Relaxed point defects in Al3ZnSnIn5N10 (P1)

Each is one defect in a periodic cell, named by the atoms that it adds and removes. Nearby atoms may have rearranged, and its site needn't be the most stable one. Unless it was free, the lattice is the bulk crystal's, which may come from another functional.

One N vacancy (Al12In20N39Sn4Zn4, net moment 0.7 μB), relaxed in r2SCAN:
79
Lattice="-2.9128 8.4492 5.4417 -2.9234 8.4519 -5.4516 -17.5049 16.9122 -10.8941" pbc="T T T"
Al -18.448 21.97 -13.627
N -18.405 21.869 -11.723
N -15.546 20.253 -11.461
N -18.651 25.354 -11.476
Zn -14.624 18.509 -11.172
Sn -17.525 20.189 -10.894
In -17.456 23.687 -10.914
Sn -20.441 28.641 -10.918
N -11.86 16.734 -9.013
N -17.568 20.364 -8.816
N -17.604 27.002 -8.841
N -20.549 28.825 -8.838
N -11.505 13.723 -8.728
N -14.43 14.957 -8.728
N -14.43 22.176 -8.722
N -17.362 23.438 -8.735
Al -9.675 13.547 -8.193
Al -12.609 15.199 -8.192
In -15.528 16.83 -8.188
In -12.953 18.469 -8.229
In -15.417 20.26 -8.21
Al -18.419 21.962 -8.181
Al -15.531 23.648 -8.196
In -18.548 25.217 -8.195
N -9.651 13.43 -6.292
N -12.555 15.371 -6.295
N -18.403 21.874 -6.283
N -15.477 23.837 -6.3
N -9.709 9.996 -6.012
N -6.813 11.795 -6.028
N -9.912 16.894 -6.035
N -12.641 18.434 -6.042
N -15.546 20.25 -6.028
N -18.631 25.35 -6.01
Zn -5.888 10.044 -5.452
Sn -8.778 11.752 -5.451
In -8.699 15.245 -5.469
Al -11.701 16.864 -5.487
Sn -11.706 20.184 -5.494
In -14.553 22.07 -5.473
In -17.444 23.667 -5.45
Al -14.62 25.312 -5.466
In -11.625 13.626 -5.442
Zn -14.64 18.504 -5.405
N -2.986 8.253 -3.551
N -11.806 16.695 -3.584
N -5.915 10.087 -3.444
N -8.926 11.893 -3.378
N -8.85 18.53 -3.438
N -11.792 20.393 -3.412
N -2.767 5.242 -3.269
N -5.675 6.568 -3.276
N -5.677 13.67 -3.267
N -8.592 14.978 -3.291
In -12.669 18.486 -2.777
In -9.691 20.327 -2.751
In -15.524 20.369 -2.759
Al -3.831 6.748 -2.736
In -6.911 8.358 -2.736
In -3.94 10.012 -2.733
In -6.797 11.855 -2.744
Al -9.685 13.529 -2.741
Al -6.763 15.171 -2.743
In -9.795 16.768 -2.738
N -3.789 6.918 -0.84
N -9.643 13.437 -0.841
N -6.701 15.376 -0.841
N -0.932 1.523 -0.563
N -3.862 9.975 -0.564
N -6.807 11.792 -0.585
N -9.911 16.891 -0.582
In -2.887 5.149 0.004
Al -2.934 8.4 -0.022
Zn -5.887 10.043 0.002
In -5.807 13.595 -0.01
In -8.692 15.243 -0.01
Al -5.843 16.856 -0.01
N -3.043 8.222 1.877
In -3.941 10.005 2.702
